Relaxed structures from a DFT study of amorphous TiSi; melt-quenched

They can include metastable forms, forms that only their symmetry keeps from distorting, and reference structures, such as a clean host or a free molecule. Many lattices were held, and may come from another functional. Learned potentials proposed many of the starting structures, and made any amorphous part.

A cell of the glass (70 Si and 70 Ti atoms), relaxed in PBEsol with its volume free:
140
Lattice="12.7955 0 0 0 12.7955 0 0 0 12.7955" pbc="T T T"
Ti 0.295 10.981 0.095
Ti 8.408 12.542 0.066
Ti 3.068 3.63 0.161
Si 3.584 6.597 0.158
Si 6.38 10.883 0.335
Ti 2.706 9.05 0.437
Si 10.458 11.106 0.398
Ti 5.878 8.277 0.459
Si 3.268 11.716 0.633
Ti 1.961 1.127 0.731
Si 5.844 3.171 0.777
Ti 10.818 8.605 0.8
Ti 11.49 0.936 0.88
Ti 10.36 3.982 0.879
Si 0.184 3.278 1.125
Ti 5.598 0.371 1.268
Si 11.529 6.199 1.301
Si 7.545 4.911 1.435
Si 8.263 8.126 1.402
Ti 8.328 2.072 1.506
Ti 1.393 6.563 1.49
Si 0.458 8.876 1.727
Ti 4.811 5.265 2.011
Ti 8.248 10.574 1.953
Si 4.004 7.806 2.248
Si 3.756 2.276 2.284
Ti 4.713 10.404 2.31
Si 1.817 10.654 2.293
Si 0.446 12.594 2.307
Si 9.802 12.691 2.398
Ti 11.58 10.653 2.707
Si 2.283 4.556 2.773
Ti 9.398 6.359 2.796
Si 11.156 2.541 2.939
Si 6.448 7.143 2.886
Si 7.542 0.114 3.03
Ti 3.024 12.705 2.951
Si 8.973 3.882 3.13
Ti 1.116 2.128 3.182
Ti 12.54 4.808 3.23
Si 9.636 8.889 3.314
Ti 6.19 2.372 3.357
Ti 12.019 7.651 3.54
Si 5.297 12.755 3.751
Ti 2.395 8.922 3.92
Si 4.25 3.848 4.052
Ti 11.601 0.339 4.273
Ti 6.777 5.017 4.314
Ti 3.935 6.324 4.338
Si 6.686 10.612 4.255
Ti 8.987 1.695 4.408
Si 1.381 6.574 4.436
Si 5.023 8.749 4.356
Ti 9.146 11.222 4.359
Ti 1.235 11.857 4.628
Si 10.759 5.791 4.816
Ti 3.571 1.509 4.981
Ti 4.217 11.084 5.144
Si 11.67 10.705 5.23
Ti 1.833 3.911 5.266
Ti 11.538 3.297 5.381
Ti 7.429 8.014 5.365
Si 0.774 1.456 5.549
Si 9.075 4.151 5.543
Ti 10.386 8.369 5.729
Ti 6.786 0.083 5.784
Si 6.993 2.792 5.848
Ti 0.37 8.792 6.049
Si 9.873 0.017 6.139
Ti 4.725 3.93 6.392
Ti 12.615 5.865 6.421
Si 5.574 6.373 6.35
Ti 3.645 8.319 6.469
Si 2.247 10.54 6.505
Si 2.77 5.797 6.568
Si 5.896 9.791 6.652
Si 9.156 10.544 6.758
Si 4.15 0.007 7.012
Ti 0.114 12.096 7.057
Si 11.569 1.56 7.243
Si 10.014 6.158 7.158
Ti 9.104 2.205 7.305
Ti 7.569 5.099 7.325
Ti 2.387 1.811 7.421
Si 0.472 3.515 7.458
Si 11.538 10.039 7.673
Si 8.116 0.043 7.854
Si 1.398 7.322 7.873
Si 8.755 8.127 7.863
Ti 6.363 2.441 8.298
Ti 6.222 7.781 8.487
Si 2.125 12.176 8.549
Ti 11.061 4.265 8.59
Ti 4.41 5.73 8.636
Ti 1.278 9.702 8.642
Ti 7.475 10.505 8.596
Ti 10.449 12.29 8.583
Si 5.952 12.629 8.555
Si 4.011 3.26 8.656
Ti 11.501 7.674 8.652
Ti 4.34 10.554 8.688
Si 3.472 8.183 8.895
Si 0.22 5.689 9.114
Ti 0.375 1.307 9.275
Si 8.541 3.651 9.294
Ti 3.879 0.912 9.489
Si 9.865 9.79 9.475
Si 10.61 1.942 9.591
Ti 1.825 3.877 9.742
Si 6.611 5.123 9.743
Ti 9.045 6.171 9.726
Si 12.713 11.511 9.886
Ti 8.156 1.219 10.097
Si 6.294 9.463 10.509
Si 8.676 11.626 10.507
Ti 1.773 7.019 10.616
Si 2.368 9.414 10.791
Ti 5.138 3.133 10.904
Ti 4.534 7.694 10.947
Si 3.582 5.193 10.968
Ti 2.483 11.928 11.048
Ti 5.949 12.2 11.025
Si 2.138 1.892 11.133
Si 10.246 4.398 11.129
Si 7.164 7.326 11.104
Si 10.38 8.112 11.06
Ti 10.812 12.753 11.173
Ti 11.926 6.226 11.428
Ti 12.363 2.85 11.5
Si 0.355 0.407 11.719
Ti 7.831 3.835 11.785
Si 4.452 10.235 11.78
Si 4.151 1.025 12.032
Si 0.211 8.512 12.037
Ti 8.488 9.598 12.017
Si 9.719 2.049 12.096
Si 1.103 4.913 12.135
Si 6.836 1.534 12.183
Ti 5.778 5.463 12.262
Ti 9.159 6.36 12.636

A cell of the glass (70 Si and 70 Ti atoms), relaxed in PBEsol with its volume free:
140
Lattice="12.7821 0 0 0 12.7821 0 0 0 12.7821" pbc="T T T"
Si 3.13 5.145 0.001
Si 7.835 3.064 0.152
Ti 10.342 8.37 0.189
Si 7.146 12.507 0.243
Si 5.262 6.174 0.35
Si 0.031 7.115 0.257
Si 2.431 0.741 0.501
Ti 5.21 3.397 0.495
Ti 2.717 7.618 0.83
Ti 0.595 4.716 1.073
Ti 10.045 3.577 1.256
Si 2.792 3.188 1.353
Si 7.868 9.263 1.357
Si 4.301 9.686 1.388
Si 10.603 0.792 1.474
Ti 7.203 4.983 1.495
Si 1.837 9.914 1.589
Si 11.541 10.157 1.728
Ti 0.319 12.263 1.716
Si 5.106 1.079 1.836
Si 11.173 6.152 1.769
Si 8.605 6.992 1.761
Ti 9.1 11.458 1.836
Ti 7.799 1.484 2.041
Si 12.371 2.314 2.035
Ti 5.882 7.799 2.296
Ti 6.048 11.342 2.322
Ti 0.111 8.151 2.548
Ti 3.269 11.957 2.584
Si 1.802 1.314 2.725
Ti 4.442 5.306 2.686
Ti 10.018 8.721 3.017
Si 6.127 3.212 3.086
Si 1.968 4.44 3.212
Si 2.16 6.766 3.223
Ti 3.699 2.657 3.639
Si 11.029 3.69 3.564
Si 1.201 10.289 3.736
Ti 3.56 8.887 3.761
Si 7.771 10.051 3.756
Si 7.039 5.27 3.924
Ti 9.714 5.928 3.9
Ti 10.849 0.918 4.002
Si 7.828 7.671 4.019
Ti 12.662 5.629 4.114
Ti 5.809 0.886 4.229
Si 9.912 11.137 4.153
Si 8.344 0.45 4.251
Si 0.506 12.673 4.324
Ti 0.653 2.725 4.444
Ti 8.458 3.175 4.612
Si 4.754 11.213 4.624
Si 2.967 0.589 4.776
Si 5.181 6.578 4.83
Si 11.687 8.077 4.815
Ti 1.422 8.204 5.313
Ti 2.804 5.376 5.419
Ti 11.963 10.668 5.393
Ti 6.105 8.9 5.455
Ti 5.41 3.9 5.57
Si 11.249 2.859 5.741
Ti 9.29 8.929 5.719
Ti 2.373 11.163 5.679
Ti 7.032 11.59 5.804
Si 2.81 2.729 6.139
Ti 8.072 6.206 6.052
Si 6.864 1.802 6.327
Si 10.802 6.347 6.264
Si 3.759 8.009 6.337
Si 0.486 6.124 6.457
Si 9.461 11.485 6.511
Ti 0.945 0.809 6.642
Ti 9.423 1.22 6.65
Ti 4.535 0.581 6.777
Si 7.52 4.078 7.039
Si 4.464 10.644 6.95
Ti 0.601 3.719 7.205
Ti 12.552 8.484 7.328
Si 0.591 11.052 7.446
Ti 5.415 6.211 7.454
Si 7.496 8.094 7.512
Ti 10.045 4.227 7.568
Si 3.592 4.443 7.687
Si 10.614 9.85 7.685
Si 11.638 1.849 7.819
Ti 2.212 6.635 8.04
Ti 11.289 12.206 8.143
Ti 2.523 9.497 8.174
Si 6.219 11.631 8.188
Si 2.559 12.244 8.194
Ti 9.949 7.502 8.321
Ti 5.263 8.836 8.438
Si 7.568 1.144 8.493
Ti 5.683 3.157 8.486
Ti 8.301 10.22 8.634
Ti 3.079 2.111 8.769
Ti 12.34 5.876 8.951
Ti 7.764 6.017 9.004
Si 8.21 3.55 9.302
Si 1.726 4.261 9.419
Si 5.23 0.79 9.46
Ti 9.847 1.583 9.543
Si 11.536 3.519 9.607
Ti 0.571 1.557 9.687
Si 0.643 8.315 9.689
Si 3.566 7.491 9.813
Si 9.991 5.51 9.933
Ti 4.271 11.12 9.939
Ti 0.918 11.043 9.962
Ti 4.022 5.017 10.237
Si 5.832 6.914 10.218
Ti 11.018 9.792 10.186
Si 9.517 11.853 10.186
Si 8.974 8.249 10.528
Si 6.583 9.54 10.502
Ti 7.044 12.177 10.506
Si 11.631 12.756 10.51
Si 2.607 0.276 10.667
Si 4.823 2.792 10.837
Ti 7.162 1.925 10.9
Si 11.519 7.421 10.886
Si 2.449 9.241 10.969
Ti 6.668 4.695 11.243
Ti 1.551 6.308 11.17
Si 0.381 3.928 11.347
Si 9.75 3.18 11.486
Ti 2.478 2.811 11.689
Ti 4.689 8.495 11.845
Ti 8.515 10.375 11.935
Si 0.626 12.478 12.035
Ti 4.717 0.538 12.147
Ti 11.3 5.232 12.063
Ti 9.253 0.764 12.199
Ti 11.923 1.928 12.254
Ti 7.309 7.506 12.303
Si 5.522 10.898 12.265
Ti 0.279 9.539 12.358
Si 8.932 5.582 12.48
Ti 2.856 11.121 12.47
Ti 11.048 11.501 12.544

A cell of the glass (70 Si and 70 Ti atoms), relaxed in PBEsol with its volume free:
140
Lattice="12.7726 0 0 0 12.7726 0 0 0 12.7726" pbc="T T T"
Si 3.406 12.456 0.019
Ti 11.378 12.007 0.127
Ti 2.673 5.333 0.243
Si 5.57 8.578 0.177
Si 2.204 1.843 0.54
Si 0.528 10.294 0.554
Ti 3.455 10.058 0.928
Ti 6.805 11.056 0.931
Si 9.957 1.604 1.01
Si 5.113 5.629 1.064
Si 2.283 7.726 1.106
Si 9.323 10.129 1.145
Si 4.146 3.324 1.272
Ti 12.471 1.998 1.407
Si 0.409 4.411 1.368
Si 12.737 8.09 1.414
Si 7.098 0.836 1.522
Si 8.426 5.708 1.581
Ti 1.416 12.468 1.675
Ti 6.656 3.504 1.769
Ti 7.433 8.036 1.799
Ti 4.545 0.68 2.049
Ti 10.545 4.4 2.127
Ti 10.335 7.59 2.109
Ti 9.196 12.348 2.342
Ti 4.222 7.635 2.626
Ti 11.608 10.092 2.627
Si 11.789 12.617 2.553
Si 5.71 9.695 2.712
Ti 2.117 2.9 2.796
Si 1.509 10.187 2.772
Ti 0.961 6.301 2.986
Si 6.265 6.056 3.245
Si 6.427 11.988 3.326
Si 8.525 3.733 3.446
Ti 4.039 4.971 3.424
Ti 8.371 10.064 3.578
Ti 10.307 1.709 3.669
Ti 3.72 10.987 3.669
Si 2.646 0.556 3.758
Si 4.799 2.642 3.772
Ti 12.454 3.652 3.92
Si 0.342 1.259 3.996
Si 11.191 5.905 4.019
Ti 7.134 1.716 4.1
Ti 8.599 6.368 4.117
Si 12.26 8.031 4.276
Si 6.856 8.27 4.381
Si 10.671 11.582 4.376
Si 9.968 8.394 4.544
Si 1.779 4.675 4.822
Si 8.504 12.594 4.765
Si 3.144 6.779 4.881
Ti 1.762 8.902 4.876
Ti 0.587 11.586 4.852
Ti 6.568 4.266 5.042
Si 4.397 8.889 5.006
Ti 4.836 0.3 5.08
Ti 9.921 4.178 5.447
Ti 2.812 2.516 5.511
Ti 6.387 10.613 5.519
Si 11.546 2.264 5.867
Ti 5.665 6.672 5.921
Si 9.061 1.918 5.977
Si 0.847 6.626 5.971
Si 2.467 0.025 6.122
Si 8.967 10.788 6.113
Ti 11.412 9.63 6.232
Si 5.873 2.037 6.443
Ti 10.828 6.758 6.397
Ti 10.628 12.753 6.546
Si 8.23 5.761 6.56
Ti 8.39 8.406 6.606
Ti 3.521 10.606 6.597
Ti 12.664 4.276 6.982
Ti 2.935 5.307 7.071
Ti 3.125 7.983 7.236
Si 1.065 9.745 7.176
Ti 7.839 0.205 7.329
Ti 0.532 1.186 7.322
Si 5.389 12.088 7.309
Si 5.291 4.29 7.416
Si 5.537 8.89 7.504
Ti 7.726 3.351 7.59
Si 12.403 11.558 7.624
Si 2.084 3.079 7.872
Si 10.199 4.801 7.882
Si 7.287 10.519 7.917
Ti 3.753 1.177 7.98
Ti 10.307 2.247 8.2
Si 7.137 7.068 8.342
Ti 9.933 10.818 8.338
Ti 0.458 7.357 8.41
Si 10.636 8.345 8.383
Si 4.809 6.414 8.484
Ti 1.937 11.844 8.618
Si 1.231 4.975 9.067
Si 12.495 2.656 9.293
Ti 4.428 10.573 9.252
Si 5.866 0.32 9.376
Si 5.572 2.694 9.354
Si 8.467 8.995 9.424
Si 2.053 9.351 9.384
Si 9.482 0.195 9.572
Ti 12.315 9.931 9.641
Ti 3.644 4.223 9.652
Ti 12.067 0.007 9.762
Si 1.701 1.379 9.789
Si 9.114 3.912 9.782
Ti 6.7 5.004 9.768
Ti 9.19 6.598 9.943
Ti 2.886 6.996 9.887
Ti 7.752 1.833 10.111
Ti 11.557 4.831 10.075
Ti 5.83 8.226 10.246
Ti 7.531 11.367 10.202
Si 3.615 0.016 10.432
Si 11.672 7.477 10.469
Si 10.114 10.884 10.885
Ti 10.538 1.955 11.196
Si 0.937 5.935 11.152
Si 4.71 6.007 11.254
Si 3.582 9.024 11.348
Ti 1.644 11.254 11.292
Si 3.532 2.449 11.444
Ti 0.965 3.356 11.495
Si 5.502 10.644 11.606
Ti 1.125 8.355 11.697
Ti 5.687 3.706 11.942
Ti 7.948 9.21 11.909
Ti 5.719 0.684 12.024
Si 0.324 0.813 11.99
Ti 9.001 4.489 12.187
Ti 6.989 6.402 12.262
Ti 8.673 12.551 12.336
Ti 11.203 9.081 12.437
Si 7.828 2.277 12.514
Si 9.38 7.156 12.499
Si 11.417 3.797 12.554
Ti 11.792 6.239 12.739
